Relaxed point defects in ZnGa4P4S (R3m)

Each is one defect in a periodic cell, named by the atoms that it adds and removes. Nearby atoms may have rearranged, and its site needn't be the most stable one. Unless it was free, the lattice is the bulk crystal's, which may come from another functional.

One S vacancy (Ga28P28S6Zn7, charge +2), relaxed in r2SCAN:
69
Lattice="-7.6953 -6.6643 0 1.9238 -9.9965 0 0 -2.2214 15.7264" pbc="T T T"
Zn -1.931 -10.033 0.022
Zn 1.892 -9.971 0.026
Zn -1.886 -3.322 0.022
Zn -3.42 -13.582 0.166
Zn -5.768 -9.501 0.163
Zn -0.431 -6.905 0.167
P -5.775 -16.669 2.318
P -1.918 -9.988 2.316
P -3.852 -6.665 2.306
P -1.943 -3.326 2.316
P -3.854 -13.321 2.36
P -5.775 -10 2.358
P 0.005 -6.659 2.361
Ga -5.763 -14.471 3.099
Ga -3.818 -11.094 3.098
Ga 0.003 -11.109 3.101
Ga -5.763 -7.763 3.123
Ga -1.934 -7.78 3.12
Ga -3.835 -4.459 3.123
Ga -0.025 -4.427 3.096
P -5.775 -14.44 5.462
P -3.849 -11.102 5.46
P -0.004 -11.106 5.462
P -5.778 -7.771 5.475
P -1.932 -7.775 5.473
P -3.85 -4.444 5.475
P -0.006 -4.445 5.457
Ga -3.846 -15.552 6.229
Ga -5.767 -12.221 6.211
Ga -1.919 -12.219 6.221
Ga -3.847 -8.889 6.23
Ga 0.004 -8.889 6.221
Ga -1.919 -5.556 6.225
Ga 0 -2.229 6.218
P -3.853 -15.552 8.606
P -5.772 -12.22 8.593
P -1.914 -12.213 8.597
P -3.849 -8.884 8.6
P -0.005 -8.884 8.6
P -1.932 -5.546 8.598
P 0.001 -2.238 8.594
Ga -5.772 -16.682 9.329
Ga -3.832 -13.327 9.331
Ga -0.004 -6.66 9.332
Ga -5.759 -10.004 9.353
Ga -1.922 -9.999 9.354
Ga -3.841 -6.669 9.353
Ga -1.916 -3.336 9.369
P -5.779 -16.699 11.75
P -5.77 -9.989 11.738
P -1.933 -9.997 11.738
P -3.844 -6.668 11.738
P -3.815 -13.314 11.753
P -0.032 -6.642 11.755
P -1.925 -3.329 11.753
Ga -5.767 -14.444 12.069
Ga -1.895 -14.47 12.498
Ga -3.855 -11.09 12.494
Ga -0.031 -11.114 12.501
Ga -5.74 -7.777 12.494
Ga -1.932 -7.802 12.496
Ga 0.02 -4.416 12.496
S -1.9 -14.441 14.822
S -3.825 -11.108 14.818
S -0.02 -11.124 14.824
S -5.792 -7.796 14.819
S -1.943 -7.756 14.82
S -0.007 -4.421 14.819
Zn -3.855 -8.89 15.722

One S vacancy (Ga28P28S6Zn7, charge -2), loosely relaxed in r2SCAN:
69
Lattice="-7.6953 -6.6643 0 1.9238 -9.9965 0 0 -2.2214 15.7264" pbc="T T T"
P -3.886 -13.299 2.095
P -5.817 -10.006 2.238
P -5.797 -16.641 2.265
P -1.933 -9.979 2.268
P -3.872 -6.682 2.271
P -0.015 -6.627 2.251
P -1.937 -3.33 2.289
Ga -5.774 -14.404 3.005
Ga -3.874 -11.111 2.996
Ga -5.799 -7.792 3.029
Ga -1.915 -7.759 3.047
Ga -3.891 -4.434 2.988
Ga -0.007 -11.101 3.057
Ga -0.002 -4.447 3.111
P -5.775 -14.426 5.413
P -3.866 -11.106 5.41
P -5.789 -7.768 5.429
P -1.931 -7.769 5.443
P -3.865 -4.433 5.41
P -0.016 -11.096 5.453
P -0.015 -4.428 5.486
Ga -3.85 -15.544 6.22
Ga -5.774 -12.223 6.241
Ga -1.941 -12.217 6.229
Ga -3.855 -8.887 6.214
Ga 0.007 -8.872 6.237
Ga -1.931 -5.555 6.247
Ga -0.002 -2.201 6.254
P -3.857 -15.548 8.6
P -5.776 -12.235 8.618
P -1.943 -12.224 8.614
P -3.85 -8.886 8.598
P -0.002 -8.878 8.621
P -1.908 -5.553 8.635
P 0.008 -2.196 8.63
Ga -5.76 -10.016 9.396
Ga -1.919 -10.007 9.407
Ga -3.843 -6.659 9.395
Ga -1.915 -3.32 9.391
Ga -5.768 -16.633 9.462
Ga -3.859 -13.349 9.455
Ga 0.028 -6.683 9.519
P -5.729 -16.604 11.838
P -3.875 -13.383 11.831
P -5.751 -10.047 11.757
P -1.91 -10.001 11.78
P -3.838 -6.661 11.762
P -1.877 -3.315 11.752
P 0.148 -6.77 11.904
Ga -1.878 -14.405 12.491
Ga -3.81 -11.162 12.541
Ga 0.064 -11.086 12.543
Ga -5.764 -7.831 12.497
Ga -1.876 -7.752 12.523
Ga 0.009 -4.524 12.512
Ga -5.332 -14.691 13.384
S -1.849 -14.352 14.814
S -3.971 -11.27 14.847
S -5.753 -7.844 14.818
S -2.03 -7.794 14.841
S -0.057 -4.394 14.827
S 0.038 -10.875 14.851
Zn -3.912 -15.487 15.384
Zn -6.197 -12.767 15.641
Zn 0.211 -8.298 15.634
Zn 1.868 -12.164 15.656
Zn -1.89 -12.103 15.654
Zn -3.899 -9.045 15.67
Zn -1.942 -5.557 15.677

One S vacancy (Ga28P28S6Zn7, charge +1, atomic moments summing to 0.4 μB), loosely relaxed in r2SCAN:
69
Lattice="-7.6953 -6.6643 0 1.9238 -9.9965 0 0 -2.2214 15.7264" pbc="T T T"
Zn -3.517 -13.523 0.082
Zn -5.777 -9.607 0.102
Zn -0.339 -6.849 0.093
P -5.778 -16.669 2.297
P -3.86 -13.322 2.318
P -5.777 -10.006 2.332
P -1.919 -9.991 2.296
P -3.855 -6.666 2.298
P 0.005 -6.656 2.326
P -1.941 -3.324 2.296
Ga -5.766 -14.465 3.083
Ga -3.822 -11.1 3.084
Ga 0.002 -11.11 3.095
Ga -5.769 -7.768 3.102
Ga -1.93 -7.78 3.098
Ga -3.839 -4.453 3.098
Ga -0.024 -4.431 3.088
P -5.776 -14.438 5.45
P -3.852 -11.104 5.451
P -0.008 -11.106 5.462
P -5.777 -7.772 5.462
P -1.928 -7.772 5.459
P -3.852 -4.442 5.462
P -0.004 -4.442 5.455
Ga -3.847 -15.551 6.231
Ga -5.769 -12.222 6.222
Ga -1.925 -12.221 6.235
Ga -3.845 -8.888 6.229
Ga 0.005 -8.887 6.229
Ga -1.918 -5.555 6.233
Ga 0.002 -2.222 6.231
P -3.854 -15.551 8.603
P -5.771 -12.223 8.597
P -1.928 -12.221 8.611
P -3.847 -8.882 8.599
P 0.001 -8.881 8.603
P -1.918 -5.553 8.607
P 0.001 -2.218 8.605
Ga -5.768 -16.656 9.381
Ga -3.851 -13.34 9.382
Ga -5.763 -10.004 9.357
Ga -1.916 -10 9.362
Ga -3.84 -6.663 9.361
Ga 0.016 -6.669 9.384
Ga -1.914 -3.335 9.366
P -5.764 -9.996 11.735
P -1.927 -10.002 11.741
P -3.845 -6.665 11.74
P -1.924 -3.334 11.743
P -5.77 -16.65 11.77
P -3.866 -13.343 11.771
P 0.016 -6.671 11.776
Ga -1.92 -14.443 12.47
Ga -3.842 -11.122 12.475
Ga 0.01 -11.113 12.47
Ga -5.764 -7.779 12.47
Ga -1.913 -7.782 12.471
Ga 0.013 -4.445 12.467
Ga -5.766 -14.451 12.644
S -1.9 -14.434 14.807
S -3.836 -11.107 14.813
S -0.013 -11.118 14.808
S -5.786 -7.798 14.808
S -1.947 -7.76 14.809
S -0.007 -4.423 14.805
Zn -1.93 -12.241 15.718
Zn 1.898 -12.195 15.721
Zn -3.857 -8.89 15.711
Zn -1.893 -5.547 15.718

One S vacancy (Ga28P28S6Zn7, charge -1, atomic moments summing to 0.5 μB), loosely relaxed in r2SCAN:
69
Lattice="-7.6953 -6.6643 0 1.9238 -9.9965 0 0 -2.2214 15.7264" pbc="T T T"
P -3.9 -13.297 2.139
P -5.793 -16.649 2.278
P -5.816 -10.021 2.256
P -1.938 -9.981 2.275
P -3.874 -6.675 2.269
P -0.005 -6.629 2.268
P -1.947 -3.324 2.291
Ga -5.775 -14.42 3.035
Ga -3.867 -11.111 3.025
Ga -5.793 -7.791 3.034
Ga -1.924 -7.761 3.045
Ga -3.888 -4.436 3.002
Ga -0.011 -11.099 3.067
Ga -0.019 -4.442 3.114
P -5.769 -14.432 5.427
P -3.856 -11.111 5.422
P -5.781 -7.777 5.429
P -1.924 -7.77 5.439
P -3.86 -4.438 5.42
P -0.01 -11.1 5.455
P -0.009 -4.433 5.484
Ga -3.842 -15.553 6.22
Ga -5.768 -12.226 6.237
Ga -1.93 -12.223 6.231
Ga -3.845 -8.89 6.212
Ga 0.011 -8.879 6.232
Ga -1.922 -5.559 6.245
Ga 0.004 -2.208 6.247
P -3.841 -15.555 8.599
P -5.762 -12.236 8.615
P -1.924 -12.231 8.616
P -3.834 -8.89 8.596
P 0.014 -8.892 8.617
P -1.888 -5.569 8.643
P 0.019 -2.214 8.624
Ga -5.75 -16.652 9.436
Ga -3.844 -13.352 9.429
Ga -5.746 -10.016 9.387
Ga -1.906 -10.012 9.399
Ga -3.829 -6.668 9.388
Ga -1.901 -3.336 9.391
Ga 0.059 -6.703 9.494
P -5.731 -16.614 11.815
P -3.855 -13.368 11.806
P -5.744 -10.032 11.755
P -1.898 -10.008 11.777
P -3.824 -6.664 11.76
P -1.877 -3.327 11.761
P 0.138 -6.753 11.908
Ga -1.884 -14.416 12.492
Ga -3.809 -11.15 12.533
Ga 0.067 -11.098 12.542
Ga -5.757 -7.814 12.493
Ga -1.878 -7.769 12.525
Ga 0.027 -4.498 12.526
Ga -5.556 -14.547 13.143
S -1.924 -14.362 14.813
S -3.981 -11.219 14.844
S -5.786 -7.777 14.812
S -1.986 -7.785 14.841
S -0.051 -4.431 14.841
S 0.024 -10.929 14.859
Zn -3.978 -15.45 15.453
Zn -6.078 -12.653 15.659
Zn 1.884 -12.18 15.68
Zn -1.928 -12.111 15.669
Zn -3.905 -8.984 15.674
Zn 0.174 -8.463 15.664
Zn -1.984 -5.549 15.689

One P vacancy (Ga28P27S7Zn7, charge +3), relaxed in r2SCAN:
69
Lattice="-7.6953 -6.6643 0 1.9238 -9.9965 0 0 -2.2214 15.7264" pbc="T T T"
P -3.814 -13.342 2.262
P -5.799 -10.022 2.257
P -1.948 -9.978 2.262
P -3.805 -6.653 2.27
P -0.011 -6.654 2.267
P -1.934 -3.366 2.266
Ga -3.857 -11.12 3.1
Ga -1.884 -7.781 3.141
Ga -3.851 -4.47 3.139
Ga -0.014 -4.424 3.143
Ga -5.76 -13.964 3.272
Ga -0.422 -11.358 3.276
Ga -5.348 -8.017 3.268
P -5.768 -14.441 5.513
P -3.848 -11.105 5.463
P 0.006 -11.097 5.51
P -5.785 -7.767 5.504
P -1.94 -7.77 5.479
P -0.005 -4.457 5.479
P -3.832 -4.435 5.476
Ga -3.807 -15.533 6.264
Ga -5.759 -12.19 6.29
Ga -1.94 -12.228 6.287
Ga -3.831 -8.904 6.289
Ga -0.024 -8.864 6.268
Ga -1.919 -5.559 6.277
Ga 0.004 -2.26 6.263
P -3.848 -15.549 8.614
P -5.771 -12.223 8.634
P -1.921 -12.217 8.631
P -3.849 -8.889 8.636
P 0.001 -8.885 8.619
P -1.928 -5.552 8.624
P -0.002 -2.223 8.616
Ga -5.763 -16.666 9.376
Ga -3.839 -13.336 9.385
Ga -5.77 -10.002 9.387
Ga -1.913 -10.001 9.388
Ga -3.841 -6.666 9.383
Ga 0 -6.668 9.382
Ga -1.914 -3.338 9.389
P -5.766 -16.658 11.755
P -3.846 -13.334 11.752
P -5.764 -10.003 11.762
P -1.932 -9.988 11.759
P -3.837 -6.659 11.756
P 0.003 -6.679 11.753
P -1.921 -3.333 11.765
Ga -5.758 -14.441 12.488
Ga -1.918 -14.441 12.491
Ga -3.836 -11.124 12.489
Ga -0.004 -11.101 12.462
Ga -5.747 -7.775 12.465
Ga -1.914 -7.778 12.501
Ga 0.012 -4.468 12.462
S -1.939 -14.462 14.825
S -5.774 -14.423 14.822
S -3.82 -11.111 14.823
S -0.022 -11.092 14.831
S -5.741 -7.769 14.833
S -1.918 -7.781 14.831
S -0.002 -4.489 14.829
Zn 0.003 -2.236 15.045
Zn -3.881 -15.528 15.661
Zn -1.929 -12.272 15.658
Zn -5.711 -12.209 15.655
Zn -3.809 -8.929 15.667
Zn 0.028 -8.849 15.662
Zn -1.97 -5.571 15.662

One P vacancy (Ga28P27S7Zn7, charge -3), loosely relaxed in r2SCAN:
69
Lattice="-7.6953 -6.6643 0 1.9238 -9.9965 0 0 -2.2214 15.7264" pbc="T T T"
P -5.773 -16.647 2.294
P -3.839 -13.313 2.313
P -5.773 -9.988 2.283
P -1.941 -9.987 2.31
P -3.846 -6.656 2.276
P -0.014 -6.643 2.32
P -1.913 -3.317 2.262
Ga -5.768 -14.419 3.088
Ga -3.852 -11.101 3.107
Ga 0.004 -11.102 3.076
Ga -5.763 -7.771 3.073
Ga -1.929 -7.761 3.087
Ga -3.823 -4.431 3.061
Ga 0.01 -4.422 3.097
P -3.828 -4.4 5.433
P -5.776 -14.407 5.466
P -3.858 -11.074 5.487
P -0.002 -11.075 5.457
P -5.774 -7.742 5.452
P -1.95 -7.726 5.458
P 0.004 -4.392 5.482
Ga -3.814 -15.511 6.224
Ga -0.025 -8.848 6.237
Ga -5.771 -12.191 6.296
Ga -1.917 -12.19 6.269
Ga -3.851 -8.849 6.282
Ga -1.911 -5.507 6.278
Ga 0.007 -2.168 6.303
P -3.817 -15.491 8.548
P -1.931 -12.176 8.634
P -3.864 -8.835 8.644
P -0.042 -8.832 8.565
P -1.917 -5.475 8.641
P -5.782 -12.189 8.657
P 0.002 -2.092 8.667
Ga -1.925 -9.96 9.427
Ga -5.796 -9.95 9.444
Ga -3.84 -6.6 9.43
Ga -5.76 -16.468 9.478
Ga -3.832 -13.323 9.464
Ga -0.022 -6.651 9.469
Ga -1.897 -3.244 9.454
P -4.031 -13.584 11.798
P 0.064 -13.168 11.821
P -2.03 -10.042 11.788
P -5.811 -9.913 11.807
P 0.179 -6.833 11.793
P -3.776 -6.62 11.792
Ga -5.741 -15.937 11.876
Ga -1.907 -14.345 12.433
Ga -3.964 -11.257 12.445
Ga -1.857 -7.768 12.429
Ga -0.001 -4.537 12.429
Ga -5.863 -7.535 12.521
Ga 0.109 -10.803 12.562
S -5.774 -14.502 14.803
S -1.932 -14.446 14.809
S -3.88 -11.15 14.809
S -1.914 -7.793 14.805
S 0.005 -4.465 14.802
S -0.039 -11.119 14.922
S -5.739 -7.79 14.896
Zn -1.926 -5.566 15.644
Zn -3.917 -15.531 15.701
Zn -5.787 -12.354 15.66
Zn -1.953 -12.249 15.697
Zn -7.689 -8.896 15.674
Zn -3.829 -8.917 15.659
Zn 0.072 -8.858 15.713

One P vacancy (Ga28P27S7Zn7, charge +1), loosely relaxed in r2SCAN:
69
Lattice="-7.6953 -6.6643 0 1.9238 -9.9965 0 0 -2.2214 15.7264" pbc="T T T"
Zn 1.92 -9.988 0.049
P -3.866 -13.373 2.274
P -5.791 -9.999 2.275
P -1.919 -10.03 2.285
P 0.009 -6.707 2.291
P -3.838 -6.61 2.272
P -1.871 -3.323 2.283
Ga -5.769 -14.483 3.068
Ga -3.876 -11.137 3.096
Ga 0.012 -11.105 3.081
Ga -5.734 -7.771 3.084
Ga -1.938 -7.797 3.085
Ga 0.025 -4.466 3.103
Ga -3.824 -4.402 3.089
P -5.776 -14.471 5.439
P 0.025 -11.093 5.446
P -5.805 -7.755 5.444
P -3.855 -11.11 5.451
P -1.937 -7.775 5.455
P 0 -4.458 5.46
P -3.843 -4.435 5.451
Ga -3.837 -15.541 6.238
Ga -5.766 -12.236 6.216
Ga -1.914 -12.217 6.212
Ga -3.852 -8.89 6.215
Ga -0.003 -8.884 6.245
Ga -1.924 -5.558 6.238
Ga 0.004 -2.24 6.238
P -3.852 -15.549 8.606
P -5.772 -12.233 8.593
P -1.914 -12.208 8.591
P -3.855 -8.883 8.599
P -0.001 -8.881 8.613
P -1.929 -5.556 8.612
P 0.003 -2.224 8.607
Ga -5.765 -16.667 9.384
Ga -3.834 -13.328 9.368
Ga -5.764 -10.012 9.373
Ga -1.916 -10 9.381
Ga -3.849 -6.67 9.387
Ga 0.005 -6.661 9.389
Ga -1.916 -3.335 9.38
P -3.844 -13.327 11.749
P -5.767 -16.662 11.768
P -5.767 -10.003 11.76
P -1.912 -9.998 11.769
P -3.855 -6.671 11.772
P 0.002 -6.653 11.774
P -1.922 -3.334 11.765
Ga -5.761 -14.44 12.508
Ga -1.918 -14.446 12.51
Ga -3.832 -11.112 12.513
Ga 0.022 -11.122 12.533
Ga -5.773 -7.793 12.532
Ga -1.912 -7.779 12.512
Ga 0.01 -4.432 12.534
S -5.773 -14.441 14.829
S -1.923 -14.447 14.832
S -3.843 -11.107 14.836
S -1.915 -7.772 14.832
S 0.011 -11.114 14.881
S -5.786 -7.786 14.876
S 0.004 -4.422 14.879
Zn -3.844 -15.543 15.688
Zn -5.763 -12.23 15.688
Zn -1.929 -12.232 15.698
Zn -3.832 -8.887 15.687
Zn 0.004 -8.878 15.705
Zn -1.925 -5.56 15.696

One P vacancy (Ga28P27S7Zn7, charge -1), loosely relaxed in r2SCAN:
69
Lattice="-7.6953 -6.6643 0 1.9238 -9.9965 0 0 -2.2214 15.7264" pbc="T T T"
Zn -0.067 -6.645 0.057
P -3.862 -6.661 2.25
P -5.767 -16.655 2.27
P -3.852 -13.34 2.274
P -5.779 -9.993 2.302
P -1.936 -9.993 2.312
P -1.93 -3.321 2.301
P -0.014 -6.652 2.358
Ga -5.766 -14.453 3.083
Ga -3.849 -11.124 3.068
Ga 0.01 -11.096 3.076
Ga -5.762 -7.771 3.067
Ga -1.925 -7.781 3.102
Ga -3.843 -4.451 3.067
Ga 0.004 -4.43 3.094
P -5.736 -7.789 5.442
P -3.815 -4.46 5.448
P -5.745 -14.465 5.465
P -3.823 -11.127 5.453
P 0.022 -11.12 5.471
P -1.877 -7.806 5.51
P 0.033 -4.451 5.462
Ga -3.807 -15.576 6.221
Ga -5.734 -12.248 6.232
Ga -1.878 -5.567 6.241
Ga 0.042 -2.229 6.229
Ga -1.897 -12.247 6.253
Ga -3.81 -8.91 6.253
Ga 0.082 -8.935 6.344
P -3.76 -15.581 8.581
P -5.73 -12.293 8.597
P -1.889 -12.256 8.636
P -3.78 -8.91 8.622
P -1.83 -5.549 8.608
P 0.086 -2.27 8.591
P 0.176 -9.001 8.786
Ga -3.814 -13.392 9.418
Ga -5.705 -10.088 9.361
Ga -1.854 -10.035 9.432
Ga -3.74 -6.654 9.352
Ga 0.051 -6.73 9.426
Ga -1.842 -3.318 9.426
Ga -5.447 -16.837 9.661
P -5.792 -9.987 11.715
P -3.875 -6.535 11.703
P -4.047 -13.508 11.792
P 0.058 -13.061 11.799
P -2.002 -10.021 11.798
P -0.087 -6.659 11.788
Ga -6.034 -7.585 11.957
Ga -1.917 -14.295 12.49
Ga -3.949 -11.218 12.517
Ga -2.057 -7.76 12.49
Ga -0.036 -4.389 12.501
Ga -6.107 -14.845 12.588
Ga 0.175 -10.618 12.592
S -5.898 -7.692 14.551
S -1.956 -14.408 14.83
S -3.914 -11.097 14.838
S -1.991 -7.746 14.831
S -0.028 -4.402 14.834
S -5.854 -14.441 14.892
S -0.055 -11.056 14.898
Zn -3.974 -8.819 15.612
Zn -5.761 -18.8 15.658
Zn -3.902 -15.592 15.659
Zn -5.828 -12.21 15.709
Zn -1.975 -12.203 15.715
Zn -1.947 -5.52 15.7

One P vacancy (Ga28P27S7Zn7, charge +2, atomic moments summing to 0.4 μB), relaxed in r2SCAN:
69
Lattice="-7.6953 -6.6643 0 1.9238 -9.9965 0 0 -2.2214 15.7264" pbc="T T T"
P -3.844 -13.351 2.272
P -5.798 -10.011 2.283
P -1.935 -10.002 2.29
P -0.001 -6.684 2.289
P -3.833 -6.626 2.286
P -1.905 -3.344 2.288
Ga -3.868 -11.125 3.104
Ga -1.92 -7.786 3.115
Ga 0.004 -4.451 3.126
Ga -3.842 -4.429 3.12
Ga -5.761 -14.219 3.196
Ga -0.185 -11.22 3.19
Ga -5.579 -7.874 3.18
P -5.773 -14.447 5.496
P -3.853 -11.106 5.462
P 0.009 -11.097 5.493
P -5.793 -7.763 5.488
P -1.931 -7.776 5.469
P -0.002 -4.455 5.473
P -3.843 -4.436 5.469
Ga -3.839 -8.894 6.249
Ga -3.826 -15.54 6.257
Ga -5.764 -12.207 6.264
Ga -1.931 -12.223 6.252
Ga -0.01 -8.877 6.262
Ga -1.922 -5.559 6.25
Ga 0.002 -2.247 6.254
P -3.847 -15.549 8.616
P -5.772 -12.224 8.622
P -1.92 -12.216 8.613
P -3.85 -8.885 8.614
P -0.003 -8.884 8.619
P -1.926 -5.554 8.61
P 0.002 -2.227 8.615
Ga -5.764 -16.667 9.374
Ga -3.837 -13.332 9.38
Ga -5.762 -10.004 9.383
Ga -1.918 -10.002 9.383
Ga -3.839 -6.668 9.38
Ga 0.001 -6.665 9.382
Ga -1.916 -3.338 9.381
P -5.765 -16.659 11.756
P -3.844 -13.334 11.754
P -5.764 -10.003 11.761
P -1.928 -9.992 11.76
P -3.839 -6.661 11.758
P 0.003 -6.673 11.757
P -1.922 -3.332 11.761
Ga -5.759 -14.442 12.5
Ga -1.915 -14.444 12.505
Ga -3.836 -11.121 12.505
Ga 0.004 -11.106 12.48
Ga -5.752 -7.778 12.48
Ga -1.912 -7.78 12.509
Ga 0.01 -4.458 12.478
S -1.93 -14.459 14.836
S -5.777 -14.431 14.829
S -3.828 -11.108 14.836
S -0.02 -11.1 14.84
S -5.741 -7.772 14.836
S -1.91 -7.777 14.835
S 0.007 -4.484 14.835
Zn 0.006 -2.235 15.191
Zn -3.873 -15.534 15.68
Zn -1.932 -12.263 15.699
Zn -5.723 -12.221 15.694
Zn -3.805 -8.913 15.697
Zn 0.024 -8.86 15.696
Zn -1.952 -5.569 15.696

One P vacancy (Ga28P27S7Zn7, charge -2, atomic moments summing to 0.6 μB), relaxed in r2SCAN:
69
Lattice="-7.6953 -6.6643 0 1.9238 -9.9965 0 0 -2.2214 15.7264" pbc="T T T"
Zn -0.028 -6.671 0.001
P -5.771 -16.661 2.272
P -3.844 -13.335 2.296
P -5.773 -9.996 2.289
P -1.93 -9.992 2.289
P -3.851 -6.662 2.267
P -0.015 -6.668 2.318
P -1.922 -3.329 2.275
Ga -5.767 -14.452 3.083
Ga -3.841 -11.117 3.08
Ga 0.007 -11.107 3.074
Ga -5.762 -7.775 3.07
Ga -1.926 -7.78 3.099
Ga -3.832 -4.449 3.078
Ga 0.009 -4.449 3.075
P -5.758 -7.786 5.444
P 0.022 -4.458 5.445
P -5.763 -14.465 5.465
P -3.839 -11.121 5.466
P 0.008 -11.119 5.464
P -1.903 -7.792 5.49
P -3.828 -4.455 5.46
Ga 0.023 -2.242 6.236
Ga -3.825 -15.573 6.255
Ga -5.751 -12.249 6.256
Ga -1.907 -12.239 6.272
Ga -3.83 -8.899 6.26
Ga 0.039 -8.921 6.323
Ga -1.888 -5.562 6.258
P -3.831 -15.596 8.61
P -5.744 -12.265 8.625
P -1.916 -12.245 8.649
P -3.829 -8.892 8.624
P -1.862 -5.554 8.625
P 0.04 -2.253 8.582
P 0.102 -8.969 8.711
Ga -3.832 -13.402 9.439
Ga -5.751 -10.045 9.401
Ga -1.894 -10.006 9.42
Ga 0.037 -6.729 9.441
Ga -3.79 -6.642 9.384
Ga -1.864 -3.322 9.431
Ga -5.607 -16.816 9.702
P -3.846 -6.559 11.735
P -4.025 -13.498 11.81
P 0.075 -13.083 11.799
P -2.006 -10.023 11.781
P -5.798 -9.887 11.756
P 0.021 -6.711 11.807
Ga -6.099 -7.41 12.101
Ga -1.895 -14.308 12.451
Ga -3.966 -11.182 12.477
Ga 0.217 -10.621 12.463
Ga -1.99 -7.759 12.452
Ga 0.003 -4.413 12.46
Ga -5.973 -15.012 12.578
S -5.809 -7.732 14.711
S -1.94 -14.411 14.805
S -3.885 -11.108 14.816
S -0.017 -11.071 14.832
S -1.956 -7.763 14.808
S -0.013 -4.415 14.812
S -5.808 -14.452 14.896
Zn -3.925 -8.841 15.641
Zn -5.748 -18.81 15.656
Zn -3.872 -15.596 15.685
Zn -5.805 -12.218 15.685
Zn -1.93 -12.198 15.676
Zn -1.937 -5.535 15.661

One Zn vacancy (Ga28P28S7Zn6, charge -2), loosely relaxed in r2SCAN:
69
Lattice="-7.6953 -6.6643 0 1.9238 -9.9965 0 0 -2.2214 15.7264" pbc="T T T"
P -5.773 -16.664 2.162
P -3.849 -13.332 2.302
P -5.777 -9.992 2.3
P -1.921 -10.002 2.3
P -3.86 -6.668 2.294
P 0.005 -6.681 2.299
P -1.918 -3.326 2.298
Ga -5.757 -14.527 3.042
Ga 0.074 -11.072 3.043
Ga -5.834 -7.743 3.043
Ga -3.844 -11.112 3.054
Ga -1.927 -7.78 3.057
Ga 0.009 -4.461 3.056
Ga -3.832 -4.447 3.056
P -5.775 -14.441 5.449
P -3.849 -11.107 5.449
P -5.774 -7.77 5.448
P -0.001 -11.105 5.451
P -1.928 -7.776 5.454
P -3.849 -4.443 5.453
P 0 -4.441 5.454
Ga -3.846 -15.554 6.23
Ga -5.765 -12.228 6.223
Ga -1.914 -12.221 6.224
Ga -3.85 -8.888 6.225
Ga 0.009 -8.891 6.23
Ga -1.916 -5.556 6.229
Ga 0.008 -2.218 6.228
P -3.854 -15.549 8.613
P -5.771 -12.219 8.608
P -1.917 -12.219 8.609
P -3.851 -8.881 8.609
P 0 -8.885 8.612
P -1.924 -5.551 8.609
P 0.001 -2.221 8.611
Ga -5.767 -16.668 9.414
Ga -3.838 -13.33 9.398
Ga -5.765 -10 9.409
Ga -1.92 -10 9.397
Ga -3.841 -6.663 9.399
Ga 0.007 -6.667 9.398
Ga -1.911 -3.335 9.413
P -5.77 -16.669 11.78
P -3.854 -13.33 11.771
P -5.777 -9.997 11.774
P -1.928 -9.996 11.763
P -3.847 -6.659 11.765
P 0.002 -6.667 11.763
P -1.919 -3.326 11.778
Ga -5.77 -14.454 12.549
Ga -1.91 -14.437 12.542
Ga -3.848 -11.106 12.546
Ga -1.915 -7.78 12.537
Ga -0.007 -11.104 12.592
Ga -5.751 -7.777 12.591
Ga 0.006 -4.46 12.59
S -1.925 -14.428 14.845
S -3.864 -11.106 14.848
S 0 -11.117 14.839
S -5.783 -7.772 14.839
S -1.926 -7.772 14.839
S -0.005 -4.433 14.839
S -5.776 -14.448 14.851
Zn -3.829 -15.613 15.695
Zn -5.844 -12.2 15.695
Zn -1.88 -12.169 15.695
Zn -0.019 -8.959 15.69
Zn -3.909 -8.844 15.687
Zn -1.867 -5.524 15.691

One Zn vacancy (Ga28P28S7Zn6, charge -1, atomic moments summing to 0.5 μB), relaxed in r2SCAN:
69
Lattice="-7.6953 -6.6643 0 1.9238 -9.9965 0 0 -2.2214 15.7264" pbc="T T T"
P -3.842 -13.316 2.269
P -5.777 -9.998 2.274
P -1.939 -9.982 2.265
P -3.832 -6.657 2.266
P -0.017 -6.645 2.262
P -1.94 -3.336 2.268
P -5.781 -16.654 2.513
Ga -5.775 -14.371 3.058
Ga -3.842 -11.104 3.051
Ga -0.054 -11.142 3.066
Ga -5.713 -7.798 3.053
Ga -1.914 -7.775 3.065
Ga -3.847 -4.449 3.064
Ga -0.006 -4.432 3.057
P -5.776 -14.424 5.45
P -3.848 -11.107 5.442
P -5.773 -7.78 5.45
P -3.858 -4.441 5.447
P -0.001 -4.438 5.442
P -0.001 -11.105 5.457
P -1.93 -7.77 5.453
Ga -3.849 -15.556 6.225
Ga -5.765 -12.204 6.238
Ga -1.92 -12.225 6.237
Ga -3.839 -8.897 6.236
Ga 0.004 -8.881 6.231
Ga -1.919 -5.549 6.227
Ga 0.006 -2.232 6.243
P -3.847 -15.556 8.603
P -5.77 -12.214 8.613
P -1.926 -12.224 8.61
P -3.845 -8.89 8.611
P 0.004 -8.889 8.607
P -1.926 -5.559 8.602
P -0.002 -2.228 8.618
Ga -5.762 -16.67 9.408
Ga -3.843 -13.339 9.399
Ga -5.762 -10 9.417
Ga -1.912 -10.006 9.398
Ga -3.84 -6.673 9.399
Ga 0.007 -6.668 9.394
Ga -1.918 -3.346 9.411
P -5.771 -16.681 11.774
P -3.852 -13.333 11.771
P -5.782 -9.992 11.781
P -1.917 -10.005 11.764
P -3.849 -6.668 11.766
P 0.002 -6.665 11.761
P -1.914 -3.329 11.778
Ga -5.772 -14.462 12.528
Ga -1.907 -14.444 12.527
Ga -3.848 -11.104 12.527
Ga -1.913 -7.785 12.527
Ga 0.003 -11.113 12.601
Ga -5.755 -7.777 12.6
Ga 0.006 -4.458 12.599
S -5.758 -14.449 14.835
S -1.919 -14.422 14.836
S -3.872 -11.113 14.834
S -1.926 -7.779 14.831
S 0.04 -11.125 14.867
S -5.804 -7.795 14.862
S -0.011 -4.411 14.86
Zn 0.002 -8.947 15.647
Zn -3.827 -15.621 15.655
Zn -5.845 -12.201 15.66
Zn -1.868 -12.172 15.651
Zn -3.905 -8.86 15.652
Zn -1.872 -5.542 15.651
